Relaxed surfaces of TeCd30Hg4 (P3)

Miller indices refer to the conventional cell with roughly a = 5.1 Å, c = 35.1 Å. A slab's termination, or an adsorbate's site, needn't be the most stable one. Unless it was free, the lattice is the bulk crystal's, which may come from another functional.

A (0001) slab (30 Cd, 4 Hg and 1 Te atoms), relaxed in r2SCAN+rVV10 with the first 24 atoms held:
35
Lattice="5.0986 0 0 -2.5493 4.4155 0 0 0 46.4952" pbc="T T F"
Cd 0 2.944 13.118
Cd 0 0 13.192
Cd 2.549 1.472 13.183
Cd 1.704 0.001 15.987
Cd 4.246 1.475 15.987
Cd 1.698 2.939 15.987
Cd 0 0 18.766
Hg 0 2.944 18.867
Cd 2.549 1.472 18.987
Cd 1.694 0.002 21.764
Cd 4.25 1.466 21.764
Cd 1.704 2.948 21.764
Cd 0 0 24.62
Cd 2.549 1.472 24.645
Cd 0 2.944 24.584
Cd -0.849 1.475 27.456
Cd 1.697 2.942 27.456
Cd -0.847 4.414 27.456
Cd 0 0 30.235
Cd 2.549 1.472 30.27
Cd 0 2.944 30.334
Cd -0.851 1.477 33.109
Cd 1.696 2.941 33.109
Cd -0.845 4.414 33.109
Hg 0 0 7.386
Cd 2.549 1.472 7.552
Cd 0 2.944 7.568
Cd 1.695 0.002 10.359
Cd 4.25 1.467 10.359
Cd 1.703 2.947 10.359
Hg 0 0 35.86
Hg 2.549 1.472 35.904
Cd 0 2.944 36.354
Cd 2.549 1.472 38.875
Te 0 2.944 39.297
